Relaxed structures: I4/mmm Rb2CaH4(001) on Fm-3m SrSe(100)

1 cell of Rb2CaH4(001) on 1 of SrSe(100), with [100] along [011]; the film is strained by −0.9% and −0.9% in the plane and +0.4% along its normal. The learned potential PET-MAD placed the film on the substrate, for up to three pairs of terminations. DFT then relaxed up to 6 Å on each side of the interface, with the rest of the substrate held and the rest of the film rigid, and the same atoms of each slab alone.

The interface (3 Ca, 12 H, 6 Rb, 6 Se and 6 Sr atoms), relaxed in r2SCAN+rVV10:
33
Lattice="4.4203 0 0 0 4.4203 0 0 0 51.2" pbc="T T F"
Se 0.001 0.004 6.674
Sr 2.212 2.214 6.756
Sr 0.005 0.005 9.793
Se 2.211 2.214 9.819
Se 0 0 12.929
Sr 2.21 2.21 12.929
Sr 0 0 16.055
Se 2.21 2.21 16.055
Sr 2.212 2.205 19.157
Se 0.002 4.415 19.183
Se 2.212 2.201 22.251
Sr 0.002 4.411 22.299
H 0.002 4.404 25.118
Rb 2.203 2.199 25.46
H 0 2.193 27.525
Ca 0.001 4.403 27.475
H 2.211 4.404 27.525
Rb 2.213 2.191 29.657
H 0.003 4.401 29.781
H 2.213 2.191 32.546
Rb 0.003 4.401 32.669
H 0.003 2.191 34.858
Ca 2.213 2.191 34.858
H 2.213 4.401 34.858
Rb 0.003 4.401 37.045
H 2.213 2.191 37.169
H 0.003 4.401 39.934
Rb 2.213 2.191 40.058
H 0.002 2.196 42.221
Ca 0.007 4.405 42.243
H 2.216 4.402 42.226
Rb 2.214 2.186 44.44
H 0.006 4.396 44.537

The strained slab of I4/mmm Rb2CaH4(001) alone (3 Ca, 12 H and 6 Rb atoms), relaxed in r2SCAN+rVV10:
21
Lattice="4.4203 0 0 0 4.4203 0 0 0 33.6" pbc="T T F"
H 0.004 4.388 7.121
Rb 2.215 2.188 7.208
H 0.008 2.19 9.438
Ca 0.004 4.4 9.419
H 2.213 4.398 9.437
Rb 2.215 2.189 11.599
H 0.005 4.399 11.723
H 2.215 2.189 14.488
Rb 0.005 4.399 14.612
H 0.005 2.189 16.8
Ca 2.215 2.189 16.8
H 2.215 4.399 16.8
Rb 0.005 4.399 18.988
H 2.215 2.189 19.112
H 0.005 4.399 21.877
Rb 2.215 2.189 22
H 0.004 2.194 24.164
Ca 0.009 4.403 24.186
H 2.219 4.4 24.168
Rb 2.216 2.184 26.382
H 0.008 4.393 26.479
